Relaxed structures: Cmcm ZrSi2(010) on I4mm BaSrTi2O6(110) [perovskite (100)]

5 cells of ZrSi2(010) on 2 of BaSrTi2O6(110), with [10-2] along [1-10]; the film is strained by −3.5% and −3.9% in the plane and +3.4% along its normal. The learned potential PET-MAD placed the film on the substrate, for up to three pairs of terminations. DFT then relaxed up to 6 Å on each side of the interface, with the rest of the substrate held and the rest of the film rigid, and the same atoms of each slab alone.

The interface (10 Ba, 60 O, 40 Si, 10 Sr, 20 Ti and 20 Zr atoms), relaxed in r2SCAN+rVV10:
160
Lattice="5.5627 5.5914 0 -5.6204 5.5914 0 0 0 46.08" pbc="T T F"
Ba -2.823 2.816 6.506
Ba 2.768 2.816 6.506
O -0.051 2.867 6.517
O -2.901 5.625 6.517
O 2.69 5.625 6.517
O -0.08 8.458 6.517
Sr 0 0.008 6.791
Sr -0.028 5.6 6.791
O 1.347 1.451 8.441
Ti -0.013 2.805 8.413
O -1.475 4.235 8.439
O 4.117 4.235 8.439
Ti -2.827 5.598 8.414
Ti 2.765 5.598 8.414
O -1.474 7.025 8.425
O 1.318 7.042 8.441
O 4.118 7.025 8.425
Ti -0.042 8.396 8.413
O 1.336 4.23 8.457
O 1.307 9.822 8.457
O -0.078 2.838 10.444
O -2.868 5.651 10.444
O 2.723 5.651 10.444
O -0.107 8.43 10.444
Ba -0.02 0.023 10.471
Sr -2.814 2.807 10.467
Sr 2.778 2.807 10.467
Ba -0.049 5.615 10.471
O -1.458 1.45 12.395
O 1.331 1.457 12.4
Ti -0.013 2.794 12.4
O -4.268 4.246 12.405
O 1.324 4.246 12.405
O -1.479 4.253 12.4
O 4.112 4.253 12.4
Ti -2.823 5.59 12.4
Ti 2.768 5.59 12.4
O -1.487 7.042 12.395
O 1.302 7.048 12.4
Ti -0.042 8.386 12.4
Sr -0.007 0.007 14.372
Ba -2.834 2.819 14.372
Ba 2.758 2.819 14.372
O -0.063 2.852 14.372
O -2.881 5.64 14.372
Sr -0.036 5.598 14.372
O 2.711 5.64 14.372
O -0.092 8.443 14.372
O -1.458 1.45 16.349
O 1.331 1.457 16.344
Ti -0.013 2.794 16.344
O -4.268 4.246 16.339
O 1.324 4.246 16.339
O -1.479 4.253 16.344
O 4.112 4.253 16.344
Ti -2.823 5.59 16.344
Ti 2.768 5.59 16.344
O -1.487 7.042 16.349
O 1.302 7.048 16.344
Ti -0.042 8.386 16.344
Ba -0.024 0.024 18.316
Sr -2.817 2.803 18.316
O -0.071 2.844 18.316
Sr 2.774 2.803 18.316
O -2.874 5.647 18.316
Ba -0.053 5.615 18.316
O 2.718 5.647 18.316
O -0.099 8.436 18.316
O -1.469 4.227 20.249
O 1.343 1.44 20.349
Ti -0.024 2.845 20.268
O -4.261 4.241 20.349
O 1.343 4.228 20.253
O 4.133 4.239 20.349
Ti -2.831 5.601 20.274
Ti 2.716 5.638 20.275
O -1.479 7.034 20.255
O 1.326 7.041 20.251
O 4.123 7.022 20.348
Ti -0.088 8.397 20.269
Sr 5.527 5.625 22.034
Sr -0.064 5.63 22.118
Ba -2.845 2.832 22.254
Ba 2.747 2.831 22.262
O -0.036 3.017 22.279
O -2.673 5.599 22.284
O 2.538 5.658 22.283
O -0.097 8.247 22.283
O -1.311 1.319 24.125
O 1.245 1.31 24.119
O 4.244 4.358 24.124
O 1.182 9.938 24.131
Ti 0.166 2.889 24.197
Ti -2.787 5.396 24.216
Ti 2.659 5.861 24.213
Ti -0.294 8.373 24.203
O -1.438 4.034 24.5
O 1.495 4.256 24.466
O -1.621 6.999 24.466
O 1.313 7.225 24.498
Zr -0.035 0.041 25.251
Zr 2.066 4.369 26.633
Zr -2.172 6.881 26.634
Zr -1.317 3.439 26.656
Zr 1.209 7.811 26.652
Si 0.959 2.034 27.265
Si -3.611 4.77 27.271
Si 3.5 6.485 27.274
Si -1.065 9.214 27.261
Si -0.053 5.625 27.49
Si 2.758 2.83 28.813
Si -0.611 1.681 28.949
Si -1.799 5.069 28.884
Si 1.693 6.179 28.885
Si 0.505 9.569 28.948
Zr 0.501 3.956 29.824
Zr -0.606 7.294 29.823
Zr -2.834 2.829 29.863
Zr 3.861 5.038 29.852
Zr -3.966 6.212 29.852
Si -0.024 0.034 32.02
Si 1.084 2.269 32.02
Si -1.159 3.389 32.02
Si -3.401 4.506 32.02
Si 2.19 4.507 32.02
Si -0.052 5.624 32.02
Si -2.295 6.744 32.02
Si 3.297 6.742 32.02
Si 1.054 7.862 32.02
Si -1.188 8.979 32.02
Zr -0.592 1.713 34.196
Zr 2.757 2.831 34.196
Zr -1.727 5.068 34.196
Zr 1.622 6.186 34.196
Zr 0.486 9.541 34.196
Si -2.834 2.832 35.082
Si 0.515 3.95 35.082
Si 3.864 5.068 35.082
Si -3.97 6.187 35.082
Si -0.62 7.305 35.082
Si -0.024 0.031 36.63
Si -1.159 3.386 36.63
Si 2.19 4.504 36.63
Si -2.295 6.741 36.63
Si 1.054 7.859 36.63
Zr 1.084 2.266 37.453
Zr -3.4 4.503 37.453
Zr -0.051 5.621 37.453
Zr 3.298 6.739 37.453
Zr -1.187 8.976 37.453
Si -0.591 1.705 39.676
Si -2.835 2.828 39.68
Si 2.758 2.824 39.676
Si 0.514 3.946 39.68
Si -1.727 5.06 39.676
Si 3.863 5.064 39.68
Si -3.971 6.183 39.68
Si 1.622 6.178 39.676
Si -0.622 7.301 39.68
Si 0.487 9.533 39.676

The interface (10 Ba, 60 O, 40 Si, 10 Sr, 20 Ti and 20 Zr atoms), relaxed in r2SCAN+rVV10:
160
Lattice="5.5627 5.5914 0 -5.6204 5.5914 0 0 0 46.08" pbc="T T F"
Ba -2.823 2.816 6.502
Ba 2.768 2.816 6.502
O -0.051 2.867 6.512
O -2.901 5.625 6.512
O 2.69 5.625 6.512
O -0.08 8.458 6.512
Sr 0 0.008 6.787
Sr -0.028 5.6 6.787
O 1.347 1.451 8.437
Ti -0.013 2.805 8.409
O -1.475 4.235 8.434
O 4.117 4.235 8.434
Ti -2.827 5.598 8.409
Ti 2.765 5.598 8.409
O -1.474 7.025 8.421
O 1.318 7.042 8.437
O 4.118 7.025 8.421
Ti -0.042 8.396 8.409
O 1.336 4.23 8.453
O 1.307 9.822 8.453
O -0.078 2.838 10.44
O -2.868 5.651 10.439
O 2.723 5.651 10.439
O -0.107 8.43 10.44
Ba -0.02 0.023 10.466
Sr -2.814 2.807 10.462
Sr 2.778 2.807 10.462
Ba -0.049 5.615 10.466
O -1.458 1.45 12.39
O 1.331 1.457 12.396
Ti -0.013 2.794 12.396
O -4.268 4.246 12.401
O 1.324 4.246 12.401
O -1.479 4.253 12.396
O 4.112 4.253 12.396
Ti -2.823 5.59 12.396
Ti 2.768 5.59 12.396
O -1.487 7.042 12.39
O 1.302 7.048 12.396
Ti -0.042 8.386 12.396
Sr -0.007 0.007 14.367
Ba -2.834 2.819 14.367
Ba 2.758 2.819 14.367
O -0.063 2.852 14.367
O -2.881 5.64 14.367
Sr -0.036 5.598 14.367
O 2.711 5.64 14.367
O -0.092 8.443 14.367
O -1.458 1.45 16.344
O 1.331 1.457 16.339
Ti -0.013 2.794 16.339
O -4.268 4.246 16.334
O 1.324 4.246 16.334
O -1.479 4.253 16.339
O 4.112 4.253 16.339
Ti -2.823 5.59 16.339
Ti 2.768 5.59 16.339
O -1.487 7.042 16.344
O 1.302 7.048 16.339
Ti -0.042 8.386 16.339
Ba -0.024 0.024 18.311
Sr -2.817 2.803 18.311
O -0.071 2.844 18.311
Sr 2.774 2.803 18.311
O -2.874 5.647 18.311
Ba -0.053 5.615 18.311
O 2.718 5.647 18.311
O -0.099 8.436 18.311
O -1.427 1.42 20.287
O 1.352 1.477 20.272
Ti -0.022 2.804 20.262
O -1.49 4.226 20.277
O 4.105 4.228 20.284
O 1.308 4.264 20.293
Ti -2.831 5.597 20.284
Ti 2.749 5.607 20.314
O -1.46 7.022 20.289
O 1.327 7.057 20.285
Ti -0.058 8.404 20.264
O 1.283 9.841 20.292
Ba 2.71 2.897 22.212
O -2.879 5.638 22.237
Sr 5.462 5.576 22.172
Sr 0.018 5.666 22.174
Ba 2.755 8.352 22.214
O -0.056 2.84 22.261
O 2.725 5.632 22.299
O -0.086 8.432 22.265
O 1.003 1.064 24.141
O -1.116 4.608 24.138
Ti -0.054 2.836 24.206
O -3.916 3.927 24.2
Ti -2.865 5.631 24.178
O -1.814 7.334 24.203
Ti -0.082 8.423 24.211
O -1.685 1.775 24.509
O 1.575 3.897 24.507
O 0.983 6.785 24.457
O -1.154 10.075 24.459
Ti 2.734 5.627 24.624
Si 0.734 0.988 25.871
Si -0.846 4.685 25.87
Si -1.91 7.651 25.916
Si 1.742 9.203 25.915
Zr -1.638 2.238 26.798
Zr 1.527 3.433 26.798
Zr 0.528 6.836 26.807
Zr -0.696 10.016 26.805
Si 2.727 5.631 27.126
Zr -2.866 5.632 27.167
Si -0.056 2.835 29.061
Si -2.271 3.92 29.122
Si 3.283 3.932 29.096
Si -4.572 5.046 29.128
Si 1.03 5.083 29.094
Si -1.159 6.216 29.128
Si 4.422 6.179 29.093
Si -3.46 7.341 29.123
Si 2.169 7.33 29.096
Si -0.084 8.426 29.061
Zr 0.512 1.158 31.289
Zr -0.624 4.513 31.289
Zr 2.726 5.631 31.289
Zr -1.759 7.868 31.289
Zr 1.59 8.986 31.289
Si -1.73 2.277 32.176
Si 1.619 3.395 32.176
Si -2.866 5.632 32.176
Si 0.483 6.75 32.176
Si -0.652 10.105 32.176
Si -0.055 2.833 33.711
Si 3.294 3.952 33.711
Si -4.54 5.07 33.711
Si -1.191 6.188 33.711
Si 2.158 7.306 33.711
Zr -2.297 3.952 34.597
Zr 1.052 5.07 34.597
Zr 4.401 6.188 34.597
Zr -3.433 7.306 34.597
Zr -0.084 8.425 34.597
Si 0.509 1.158 36.77
Si -1.738 2.272 36.768
Si 1.612 3.39 36.768
Si -0.626 4.513 36.77
Si -2.873 5.627 36.768
Si 2.723 5.631 36.77
Si 0.476 6.745 36.768
Si -1.762 7.868 36.77
Si 1.587 8.986 36.77
Si -0.66 10.1 36.768
Zr -0.068 2.833 38.915
Zr 3.281 3.951 38.915
Zr -4.553 5.069 38.915
Zr -1.203 6.187 38.915
Zr 2.146 7.306 38.915
Si -2.31 3.951 39.632
Si 1.039 5.069 39.632
Si 4.388 6.188 39.632
Si -3.446 7.306 39.632
Si -0.096 8.424 39.632

The strained slab of Cmcm ZrSi2(010) alone (40 Si and 20 Zr atoms), relaxed in r2SCAN+rVV10:
60
Lattice="5.5627 5.5914 0 -5.6204 5.5914 0 0 0 26.88" pbc="T T F"
Si 0.513 1.154 6.687
Si -0.619 4.513 6.688
Si 2.728 5.629 6.74
Si -1.758 7.868 6.692
Si 1.594 8.981 6.693
Zr -1.725 2.278 7.485
Zr 1.619 3.388 7.486
Zr -2.863 5.629 7.485
Zr 0.483 6.749 7.485
Zr -0.647 10.1 7.485
Si -0.053 2.833 9.65
Si -2.296 3.952 9.637
Si 3.296 3.951 9.649
Si -4.538 5.071 9.649
Si 1.054 5.069 9.637
Si -1.189 6.187 9.649
Si 4.403 6.188 9.637
Si -3.43 7.306 9.637
Si 2.16 7.306 9.649
Si -0.082 8.425 9.637
Zr 0.514 1.156 11.827
Zr -0.621 4.511 11.827
Zr 2.728 5.629 11.827
Zr -1.757 7.865 11.827
Zr 1.592 8.984 11.827
Si -1.728 2.274 12.714
Si 1.621 3.393 12.714
Si -2.863 5.629 12.714
Si 0.486 6.748 12.714
Si -0.65 10.102 12.714
Si -0.053 2.831 14.249
Si 3.296 3.949 14.249
Si -4.537 5.068 14.249
Si -1.188 6.186 14.249
Si 2.161 7.304 14.249
Zr -2.295 3.949 15.135
Zr 1.054 5.068 15.135
Zr 4.404 6.186 15.135
Zr -3.43 7.304 15.135
Zr -0.081 8.422 15.135
Si 0.511 1.156 17.308
Si -1.735 2.27 17.306
Si 1.614 3.388 17.306
Si -0.624 4.51 17.308
Si -2.871 5.625 17.306
Si 2.725 5.629 17.308
Si 0.478 6.743 17.306
Si -1.76 7.865 17.308
Si 1.59 8.984 17.308
Si -0.657 10.098 17.306
Zr -0.065 2.83 19.453
Zr 3.284 3.949 19.453
Zr -4.55 5.067 19.453
Zr -1.201 6.185 19.453
Zr 2.148 7.304 19.453
Si -2.308 3.949 20.17
Si 1.042 5.067 20.17
Si 4.391 6.185 20.17
Si -3.443 7.304 20.17
Si -0.094 8.422 20.17

The interface (10 Ba, 60 O, 40 Si, 10 Sr, 20 Ti and 20 Zr atoms), relaxed in r2SCAN+rVV10:
160
Lattice="5.5627 5.5914 0 -5.6204 5.5914 0 0 0 48" pbc="T T F"
O 1.283 1.476 7.038
O -1.562 4.243 7.043
O 1.266 4.208 7.026
O 4.03 4.243 7.043
O -1.569 7.025 7.031
O 4.023 7.025 7.031
O 1.254 7.067 7.038
O 1.237 9.799 7.026
Ti 0.057 2.826 7.142
Ti -2.761 5.622 7.144
Ti 2.831 5.622 7.144
Ti 0.028 8.417 7.142
Ba -0.007 0.033 8.945
Sr -2.791 2.828 8.865
Sr 2.8 2.828 8.865
Ba -0.036 5.625 8.945
O -0.091 2.837 9.001
O -2.889 5.633 9.002
O 2.703 5.633 9.002
O -0.119 8.428 9.001
O 1.296 1.448 10.986
Ti 0.034 2.813 10.995
O 1.292 4.233 10.984
O -1.503 4.255 10.974
O 4.089 4.255 10.974
Ti -2.775 5.611 10.995
Ti 2.817 5.611 10.995
O -1.517 7.027 10.968
O 1.267 7.039 10.986
O 4.075 7.027 10.968
Ti 0.005 8.404 10.995
O 1.263 9.824 10.984
Sr -0.007 0.007 12.94
Ba -2.834 2.819 12.94
Ba 2.758 2.819 12.94
O -0.063 2.852 12.94
O -2.881 5.64 12.94
Sr -0.036 5.598 12.94
O 2.711 5.64 12.94
O -0.092 8.443 12.94
O -1.458 1.45 14.917
O 1.331 1.457 14.912
Ti -0.013 2.794 14.912
O -4.268 4.246 14.907
O 1.324 4.246 14.907
O -1.479 4.253 14.912
O 4.112 4.253 14.912
Ti -2.823 5.59 14.912
Ti 2.768 5.59 14.912
O -1.487 7.042 14.917
O 1.302 7.048 14.912
Ti -0.042 8.386 14.912
Ba -0.024 0.024 16.884
Sr -2.817 2.803 16.884
O -0.071 2.844 16.884
Sr 2.774 2.803 16.884
O -2.874 5.647 16.884
Ba -0.053 5.615 16.884
O 2.718 5.647 16.884
O -0.099 8.436 16.884
O -1.458 1.45 18.851
O 1.331 1.457 18.856
Ti -0.013 2.794 18.856
O -4.268 4.246 18.861
O 1.324 4.246 18.861
O -1.479 4.253 18.856
O 4.112 4.253 18.856
Ti -2.823 5.59 18.856
Ti 2.768 5.59 18.856
O -1.487 7.042 18.851
O 1.302 7.048 18.856
Ti -0.042 8.386 18.856
Ba 2.757 2.802 20.814
Ba -2.808 2.854 20.815
O -0.033 2.87 20.793
O -2.885 5.638 20.786
Sr -0.091 5.571 20.81
Sr -5.547 5.655 20.825
O 2.696 5.626 20.877
O -0.045 8.455 20.888
O -1.414 4.268 22.736
Ti 2.795 5.63 22.714
O 1.375 1.456 22.778
O 4.129 7.002 22.778
O -1.409 7.054 22.77
Ti -0.049 8.403 22.773
Ti 0.022 2.831 22.855
O 1.412 4.261 22.926
O 4.139 4.257 22.899
Ti -2.777 5.61 22.878
O 1.332 9.794 22.901
O 1.358 7.037 22.961
Sr -2.703 2.809 24.594
O -0.133 2.84 24.655
Sr 2.744 2.77 24.672
O -2.741 5.734 24.672
Ba -5.532 5.676 24.803
Ba -0.009 5.568 24.893
O -0.292 8.391 24.981
O 2.907 5.864 25.256
Si -0.128 8.505 26.66
Si 3.098 5.779 26.959
Si -3.576 3.69 27.481
Si 1.064 1.627 27.617
Si -0.146 4.809 28.158
Zr -1.291 2.523 28.499
Zr 2.166 3.77 28.544
Zr -2.451 5.935 28.499
Zr -0.161 10.516 28.477
Zr 1.01 7.038 28.563
Si -0.67 0.931 30.67
Si 0.453 3.153 30.657
Si -1.817 4.267 30.652
Si 3.815 4.286 30.672
Si -4.047 5.401 30.665
Si 1.559 5.386 30.697
Si -0.694 6.522 30.679
Si -2.914 7.642 30.658
Si 2.654 7.622 30.689
Si 0.407 8.763 30.657
Zr 1.014 1.485 32.862
Zr -3.47 3.721 32.862
Zr -0.121 4.839 32.862
Zr 3.228 5.958 32.862
Zr -1.257 8.194 32.862
Si -1.228 2.603 33.748
Si 2.121 3.722 33.748
Si -2.364 5.958 33.748
Si 0.986 7.076 33.748
Si -0.15 10.431 33.748
Si 0.447 3.16 35.284
Si 3.796 4.278 35.284
Si -4.038 5.397 35.284
Si -0.689 6.515 35.284
Si 2.661 7.633 35.284
Zr -0.659 0.923 36.169
Zr -1.795 4.278 36.169
Zr 1.554 5.396 36.169
Zr -2.931 7.633 36.169
Zr 0.419 8.751 36.169
Si 1.011 1.484 38.343
Si -1.235 2.599 38.34
Si -3.473 3.721 38.343
Si 2.114 3.717 38.34
Si -0.124 4.839 38.343
Si -2.371 5.953 38.34
Si 3.225 5.958 38.343
Si 0.978 7.072 38.34
Si -1.26 8.194 38.343
Si -0.157 10.427 38.34
Zr 0.434 3.159 40.488
Zr 3.784 4.278 40.488
Zr -4.05 5.396 40.488
Zr -0.701 6.514 40.488
Zr 2.648 7.632 40.488
Si -0.672 0.923 41.205
Si -1.808 4.278 41.205
Si 1.541 5.396 41.205
Si -2.943 7.632 41.205
Si 0.406 8.751 41.205
